Relaxed crystal structures

Nd2N (R-3m), relaxed in r2SCAN:
{"group": "R-3m", "cell": {"a": 3.659, "c": 18.992}, "sites": [["Nd", "6c", 0, 0, 0.261], ["N", "3a", 0, 0, 0]]}
